Relaxed structures from a DFT study of O on C's site at the single Shockley stacking fault (4,2) on (0001) in SiC (P63mc)

They can include metastable forms and reference structures, such as a clean host or a free molecule. Learned potentials proposed many of the starting structures, and made any amorphous part.

A guest at one site (C143OSi144), relaxed in r2SCAN:
288
Lattice="9.2357 -5.3322 0 0 10.6644 0 -1.5393 -0.8887 30.214" pbc="T T T"
Si 4.634 -2.663 0
Si 6.187 0.007 0.005
Si 1.549 2.663 0.021
Si 4.632 2.67 0.008
Si 7.72 2.691 0.034
Si 0.013 5.333 0.005
Si 3.09 5.326 0.005
Si 6.165 5.341 0.022
O 0.595 0.117 1.529
C 4.609 -2.654 1.893
C 7.675 -2.677 1.877
C 3.165 0.002 1.883
C 6.19 0.019 1.897
C 1.486 2.627 1.917
C 4.608 2.672 1.899
C 7.707 2.75 1.924
C -0.008 5.349 1.895
C 3.037 5.325 1.897
C 6.053 5.351 1.898
C 1.538 8.014 1.868
Si 6.132 -3.554 2.518
Si 1.671 -0.904 2.463
Si 4.666 -0.88 2.522
Si 7.707 -0.891 2.518
Si -0.114 1.654 2.546
Si 3.068 1.78 2.52
Si 6.167 1.815 2.531
Si 1.505 4.422 2.525
Si 4.573 4.442 2.529
Si -0.013 7.141 2.522
Si 3.072 7.104 2.514
Si 7.594 4.585 2.649
C 1.499 -0.87 4.341
C 6.144 -3.559 4.411
C 4.61 -0.891 4.408
C 7.685 -0.896 4.406
C -0.019 1.756 4.426
C 3.064 1.773 4.41
C 6.14 1.774 4.417
C 1.517 4.438 4.412
C 4.587 4.439 4.419
C -0.013 7.114 4.407
C 3.059 7.109 4.4
C 7.627 4.421 4.509
Si 3.058 -1.775 5.011
Si 6.146 -1.783 5.039
Si 1.522 0.892 5.032
Si 4.603 0.885 5.037
Si 7.682 0.886 5.034
Si -0.016 3.543 5.033
Si 3.054 3.551 5.042
Si 1.52 6.218 5.033
Si 4.599 6.217 5.037
Si -0.037 8.891 5.031
Si 7.674 -4.456 5.064
Si 6.113 3.539 5.074
C 7.671 -4.442 6.946
C 3.052 -1.776 6.905
C 6.14 -1.779 6.926
C 1.52 0.881 6.92
C 4.598 0.885 6.926
C 7.68 0.887 6.922
C -0.022 3.549 6.925
C 3.055 3.549 6.929
C 1.521 6.218 6.921
C 4.597 6.219 6.925
C -0.015 8.887 6.921
C 6.119 3.545 6.955
Si 4.597 -2.667 7.548
Si 7.676 -2.667 7.565
Si -0.02 -0.002 7.558
Si 3.059 -0.004 7.553
Si 6.139 -0.001 7.556
Si 1.517 2.661 7.555
Si 4.59 2.658 7.572
Si 7.675 2.665 7.556
Si -0.018 5.329 7.554
Si 3.059 5.328 7.556
Si 6.133 5.328 7.567
Si 1.519 7.996 7.551
C 4.6 -2.667 9.445
C 3.062 -0.004 9.448
C 6.142 -0.001 9.45
C -0.015 5.33 9.449
C 1.525 7.996 9.446
C 7.68 -2.666 9.456
C -0.016 -0.003 9.452
C 1.521 2.661 9.45
C 4.596 2.66 9.461
C 7.682 2.664 9.45
C 3.062 5.328 9.45
C 6.139 5.33 9.458
Si 7.681 -4.446 10.077
Si 3.063 -1.78 10.073
Si 6.141 -1.779 10.074
Si 1.524 0.885 10.075
Si 4.601 0.884 10.078
Si 7.682 0.887 10.074
Si -0.015 3.553 10.076
Si 3.06 3.551 10.078
Si 6.14 3.551 10.076
Si 1.524 6.219 10.073
Si 4.601 6.22 10.075
Si -0.014 8.884 10.074
C 7.686 -4.446 11.965
C 3.067 -1.78 11.962
C 6.145 -1.78 11.963
C 1.529 0.886 11.963
C 4.606 0.885 11.965
C 7.685 0.886 11.963
C -0.011 3.553 11.964
C 3.066 3.553 11.965
C 6.146 3.552 11.964
C 1.528 6.219 11.962
C 4.606 6.22 11.963
C -0.01 8.884 11.963
Si 6.147 -3.557 12.589
Si 1.529 -0.891 12.589
Si 4.607 -0.892 12.591
Si 7.686 -0.891 12.589
Si -0.01 1.775 12.59
Si 3.068 1.775 12.59
Si 6.147 1.774 12.59
Si 1.529 4.442 12.591
Si 4.607 4.442 12.589
Si 7.686 4.441 12.59
Si -0.01 7.107 12.589
Si 3.068 7.108 12.589
C 6.151 -3.557 14.478
C 1.533 -0.891 14.478
C 4.612 -0.891 14.479
C 7.69 -0.891 14.478
C -0.006 1.776 14.479
C 3.073 1.775 14.479
C 6.151 1.775 14.479
C 1.533 4.442 14.479
C 4.612 4.442 14.478
C 7.691 4.441 14.478
C -0.006 7.108 14.478
C 3.072 7.108 14.478
Si 4.613 -2.668 15.104
Si 7.691 -2.668 15.104
Si -0.005 -0.002 15.104
Si 3.073 -0.002 15.104
Si 6.152 -0.002 15.104
Si 1.534 2.664 15.104
Si 4.613 2.664 15.104
Si 7.691 2.664 15.104
Si -0.005 5.33 15.104
Si 3.073 5.331 15.104
Si 6.152 5.33 15.104
Si 1.534 7.997 15.104
C 4.617 -2.668 16.992
C 7.696 -2.668 16.992
C -0.001 -0.001 16.992
C 3.078 -0.001 16.992
C 6.156 -0.001 16.992
C 1.539 2.665 16.992
C 4.617 2.665 16.992
C 7.696 2.665 16.992
C -0.001 5.331 16.992
C 3.078 5.331 16.992
C 6.157 5.331 16.992
C 1.539 7.997 16.992
Si 7.697 -4.445 17.623
Si 3.079 -1.779 17.623
Si 6.157 -1.779 17.622
Si 1.54 0.887 17.623
Si 4.618 0.887 17.623
Si 7.696 0.887 17.623
Si 0 3.553 17.623
Si 3.079 3.553 17.622
Si 6.157 3.553 17.623
Si 1.539 6.219 17.623
Si 4.618 6.219 17.623
Si 0 8.886 17.623
C 7.701 -4.444 19.516
C 3.084 -1.778 19.517
C 6.162 -1.778 19.516
C 1.544 0.888 19.517
C 4.623 0.888 19.516
C 7.701 0.888 19.517
C 0.005 3.554 19.517
C 3.084 3.553 19.516
C 6.162 3.554 19.517
C 1.544 6.22 19.516
C 4.623 6.22 19.516
C 0.005 8.886 19.517
Si 4.624 -2.667 20.139
Si 7.702 -2.667 20.14
Si 0.006 -0.001 20.14
Si 3.085 0 20.141
Si 6.163 -0.001 20.14
Si 1.546 2.665 20.141
Si 4.624 2.665 20.14
Si 7.702 2.665 20.14
Si 0.006 5.331 20.14
Si 3.084 5.331 20.14
Si 6.163 5.331 20.14
Si 1.545 7.997 20.14
C 4.629 -2.666 22.026
C 7.707 -2.666 22.027
C 0.01 0 22.028
C 3.089 0.001 22.029
C 6.167 0 22.028
C 1.55 2.666 22.029
C 4.628 2.665 22.028
C 7.706 2.665 22.028
C 0.01 5.332 22.028
C 3.089 5.33 22.027
C 6.167 5.331 22.028
C 1.55 7.998 22.028
Si 6.169 -3.556 22.658
Si 1.552 -0.889 22.658
Si 4.629 -0.889 22.659
Si 7.707 -0.889 22.659
Si 0.012 1.778 22.658
Si 3.091 1.778 22.662
Si 6.167 1.777 22.66
Si 1.55 4.443 22.659
Si 4.629 4.442 22.659
Si 7.707 4.443 22.658
Si 0.011 7.109 22.659
Si 3.092 7.108 22.655
C 3.099 7.106 24.546
C 6.174 -3.556 24.551
C 1.557 -0.888 24.551
C 4.633 -0.889 24.554
C 7.71 -0.887 24.553
C 0.016 1.779 24.551
C 3.096 1.78 24.559
C 6.171 1.777 24.554
C 1.553 4.444 24.554
C 4.634 4.442 24.553
C 7.712 4.443 24.552
C 0.016 7.109 24.553
Si 4.636 -2.668 25.174
Si 7.713 -2.665 25.174
Si 0.018 0.001 25.171
Si 3.096 0.002 25.181
Si 6.171 0 25.18
Si 1.555 2.667 25.18
Si 4.637 2.668 25.185
Si 7.711 2.666 25.175
Si 0.014 5.332 25.179
Si 3.095 5.331 25.176
Si 6.173 5.331 25.176
Si 1.563 7.995 25.166
C 1.575 7.991 27.047
C 4.641 -2.668 27.061
C 7.716 -2.663 27.061
C 0.021 -0.001 27.058
C 3.1 0.004 27.071
C 6.173 0.001 27.069
C 1.558 2.667 27.068
C 4.644 2.671 27.082
C 7.716 2.666 27.065
C 0.016 5.332 27.069
C 3.098 5.329 27.063
C 6.176 5.334 27.065
Si 7.716 -4.438 27.677
Si 3.107 -1.778 27.687
Si 6.176 -1.778 27.692
Si 1.557 0.891 27.695
Si 4.64 0.893 27.706
Si 7.711 0.889 27.696
Si 0.018 3.554 27.698
Si 3.097 3.555 27.699
Si 6.186 3.564 27.705
Si 1.562 6.217 27.688
Si 4.634 6.22 27.691
Si 0.041 8.875 27.653
C 0.066 8.863 29.522
C 7.715 -4.44 29.567
C 3.115 -1.777 29.573
C 6.178 -1.78 29.578
C 1.553 0.89 29.585
C 4.644 0.902 29.596
C 7.707 0.892 29.586
C 0.014 3.551 29.586
C 3.098 3.554 29.583
C 6.209 3.583 29.627
C 1.562 6.214 29.577
C 4.63 6.219 29.577
Si -1.427 -0.882 30.093
Si 6.163 -3.559 30.207
Si 1.587 -0.889 30.199
Si 0.022 7.098 30.188

A guest at one site (C143OSi144), relaxed in r2SCAN:
288
Lattice="9.2357 -5.3322 0 0 10.6644 0 -1.5393 -0.8887 30.214" pbc="T T T"
Si 4.618 -2.639 0
Si 3.059 0.025 0.017
Si 0 0.237 0.041
Si 4.618 2.693 0
Si 7.702 2.707 0.016
Si 6.178 5.357 0.017
Si 1.534 8.039 0.016
C 7.669 -2.64 1.847
C 1.568 2.693 1.847
C 4.623 -2.691 1.896
C 3.009 -0.03 1.919
C 6.124 -0.023 1.892
C 4.613 2.641 1.896
C 7.666 2.578 1.907
C 0 5.308 1.887
C 3.112 5.309 1.892
C 6.227 5.302 1.919
C 1.57 7.91 1.907
Si 0 1.768 2.29
O 0 10.018 2.315
Si 6.178 -3.568 2.517
Si 4.597 -0.92 2.528
Si 7.684 -0.898 2.507
Si 6.128 1.726 2.527
Si 3.059 1.765 2.517
Si 1.553 4.434 2.507
Si 4.639 4.413 2.528
Si 0 7.061 2.527
Si 3.109 7.059 2.527
Si 1.582 -1.061 2.627
Si 7.655 4.271 2.627
C 0 1.692 4.284
C 6.163 -3.586 4.403
C 4.616 -0.927 4.416
C 7.696 -0.926 4.394
C 3.073 1.746 4.403
C 6.147 1.733 4.417
C 1.541 4.407 4.394
C 4.62 4.405 4.416
C 0 7.069 4.414
C 3.09 7.065 4.417
C 1.57 -0.958 4.47
C 7.667 4.374 4.47
Si 7.702 -4.488 5.008
Si 6.162 -1.812 5.033
Si 1.535 0.844 5.008
Si 7.694 0.847 5.036
Si 4.608 0.851 5.039
Si 0 3.488 4.977
Si 3.075 3.52 5.033
Si 1.543 6.179 5.036
Si 4.628 6.183 5.039
Si 3.102 -1.832 5.073
Si 6.135 3.5 5.073
Si 0 8.834 5.067
C 7.703 -4.477 6.907
C 3.088 -1.82 6.947
C 6.159 -1.811 6.921
C 1.534 0.855 6.907
C 4.612 0.854 6.926
C 7.695 0.852 6.923
C 0 3.506 6.886
C 3.077 3.522 6.921
C 6.149 3.512 6.947
C 1.541 6.184 6.923
C 4.624 6.186 6.926
C 0 8.846 6.943
Si 7.7 -2.702 7.543
Si 1.536 2.631 7.543
Si 0 5.289 7.539
Si 4.627 -2.702 7.566
Si 0 -0.032 7.552
Si 3.074 -0.033 7.554
Si 6.155 -0.034 7.555
Si 4.61 2.63 7.566
Si 7.695 2.627 7.566
Si 3.082 5.298 7.555
Si 6.162 5.299 7.554
Si 1.542 7.959 7.566
C 7.698 -2.692 9.441
C 0 -0.025 9.446
C 3.076 -0.025 9.448
C 6.156 -0.026 9.448
C 1.538 2.64 9.441
C 0 5.301 9.438
C 3.081 5.306 9.448
C 6.161 5.307 9.448
C 4.622 -2.693 9.455
C 4.614 2.639 9.455
C 7.696 2.637 9.455
C 1.54 7.97 9.455
Si 7.698 -4.467 10.072
Si 3.08 -1.802 10.075
Si 6.16 -1.802 10.074
Si 1.538 0.866 10.072
Si 4.616 0.863 10.075
Si 7.697 0.861 10.072
Si 0 3.529 10.069
Si 3.076 3.53 10.074
Si 6.157 3.53 10.075
Si 1.539 6.193 10.072
Si 4.621 6.195 10.075
Si 0 8.862 10.075
C 7.697 -4.459 11.96
C 3.079 -1.793 11.962
C 6.159 -1.794 11.961
C 1.539 0.873 11.96
C 4.618 0.871 11.962
C 7.698 0.871 11.96
C 0 3.538 11.959
C 3.077 3.538 11.961
C 6.157 3.539 11.962
C 1.539 6.203 11.96
C 4.619 6.204 11.962
C 0 8.872 11.962
Si 6.158 -3.57 12.589
Si 1.54 -0.903 12.588
Si 4.619 -0.904 12.589
Si 7.698 -0.904 12.589
Si 0 1.763 12.588
Si 3.078 1.763 12.589
Si 6.158 1.762 12.588
Si 1.539 4.428 12.589
Si 4.617 4.428 12.589
Si 7.697 4.429 12.589
Si 0 7.095 12.588
Si 3.079 7.094 12.588
C 6.158 -3.561 14.477
C 1.54 -0.895 14.476
C 4.619 -0.895 14.477
C 7.697 -0.895 14.477
C 0 1.771 14.476
C 3.079 1.771 14.477
C 6.158 1.771 14.476
C 1.539 4.437 14.477
C 4.618 4.437 14.477
C 7.697 4.438 14.477
C 0 7.103 14.476
C 3.079 7.103 14.476
Si 4.618 -2.671 15.103
Si 7.697 -2.671 15.104
Si 0 -0.005 15.103
Si 3.079 -0.005 15.103
Si 6.158 -0.005 15.103
Si 1.54 2.661 15.104
Si 4.618 2.661 15.103
Si 7.697 2.661 15.103
Si 0 5.328 15.104
Si 3.079 5.327 15.103
Si 6.157 5.327 15.104
Si 1.54 7.994 15.103
C 4.618 -2.663 16.991
C 7.697 -2.662 16.991
C 0 0.004 16.991
C 3.079 0.004 16.991
C 6.157 0.004 16.991
C 1.54 2.67 16.991
C 4.618 2.67 16.991
C 7.697 2.67 16.99
C 0.001 5.336 16.991
C 3.079 5.336 16.991
C 6.157 5.336 16.991
C 1.54 8.002 16.99
Si 7.697 -4.438 17.623
Si 3.079 -1.772 17.623
Si 6.157 -1.772 17.623
Si 1.54 0.894 17.623
Si 4.618 0.894 17.622
Si 7.697 0.894 17.622
Si 0.001 3.56 17.623
Si 3.079 3.56 17.623
Si 6.157 3.56 17.623
Si 1.54 6.227 17.622
Si 4.618 6.226 17.623
Si 0 8.892 17.623
C 7.697 -4.429 19.516
C 3.079 -1.763 19.516
C 6.157 -1.763 19.516
C 1.54 0.903 19.516
C 4.618 0.904 19.515
C 7.697 0.903 19.515
C 0.001 3.569 19.516
C 3.079 3.57 19.516
C 6.157 3.569 19.516
C 1.54 6.236 19.515
C 4.618 6.235 19.516
C 0 8.901 19.516
Si 4.617 -2.65 20.141
Si 7.697 -2.65 20.14
Si 0 0.015 20.141
Si 3.079 0.016 20.142
Si 6.157 0.017 20.14
Si 1.54 2.682 20.141
Si 4.618 2.682 20.141
Si 7.697 2.682 20.141
Si 0.001 5.349 20.14
Si 3.079 5.349 20.142
Si 6.157 5.348 20.141
Si 1.54 8.014 20.141
C 4.617 -2.642 22.028
C 7.697 -2.641 22.027
C 0.001 0.024 22.028
C 3.079 0.025 22.029
C 6.156 0.027 22.026
C 1.541 2.69 22.028
C 4.618 2.691 22.028
C 7.697 2.691 22.028
C 0.002 5.359 22.026
C 3.078 5.357 22.029
C 6.157 5.356 22.028
C 1.539 8.023 22.028
Si 6.156 -3.529 22.658
Si 1.541 -0.863 22.661
Si 4.619 -0.863 22.66
Si 7.697 -0.858 22.653
Si 0.002 1.803 22.658
Si 3.081 1.804 22.663
Si 6.158 1.806 22.661
Si 1.539 4.469 22.66
Si 4.617 4.469 22.661
Si 7.697 4.469 22.66
Si 0 7.138 22.661
Si 3.077 7.136 22.663
C 6.156 -3.52 24.55
C 7.697 -0.844 24.54
C 0.002 1.812 24.55
C 1.542 -0.854 24.554
C 4.62 -0.855 24.554
C 3.083 1.812 24.559
C 6.158 1.816 24.556
C 1.538 4.477 24.554
C 4.616 4.478 24.554
C 7.697 4.478 24.554
C -0.001 7.148 24.556
C 3.074 7.145 24.559
Si 4.617 -2.632 25.18
Si 7.697 -2.618 25.157
Si 0.002 0.034 25.176
Si 3.082 0.034 25.181
Si 6.159 0.039 25.175
Si 1.541 2.7 25.18
Si 4.623 2.705 25.188
Si 7.697 2.705 25.186
Si -0.001 5.372 25.175
Si 3.076 5.366 25.181
Si 6.155 5.366 25.176
Si 1.535 8.038 25.188
C 7.697 -2.597 27.028
C 4.614 -2.627 27.069
C 0 0.044 27.061
C 3.083 0.039 27.068
C 6.158 0.049 27.062
C 1.543 2.705 27.069
C 4.629 2.715 27.083
C 7.697 2.711 27.079
C 0 5.381 27.062
C 3.074 5.371 27.068
C 6.158 5.376 27.061
C 1.529 8.047 27.083
Si 7.697 -4.369 27.641
Si 3.074 -1.737 27.701
Si 6.156 -1.727 27.678
Si 1.542 0.924 27.691
Si 4.621 0.933 27.696
Si 7.697 0.933 27.699
Si 0.002 3.605 27.678
Si 3.083 3.595 27.701
Si 6.175 3.609 27.724
Si 1.537 6.265 27.696
Si 4.615 6.256 27.691
Si -0.017 8.942 27.724
C 7.697 -4.3 29.478
C -0.035 -1.708 29.636
C 3.069 -1.741 29.593
C 6.147 -1.716 29.565
C 1.543 0.917 29.58
C 4.622 0.935 29.584
C 7.697 0.929 29.592
C 0.011 3.616 29.565
C 3.088 3.591 29.593
C 6.193 3.624 29.636
C 4.615 6.249 29.58
C 1.536 6.267 29.584
Si 6.144 -3.489 30.169
Si 4.608 -0.85 30.21
Si 0.014 1.843 30.169
Si -1.539 4.476 30.206
Si 1.55 4.482 30.21
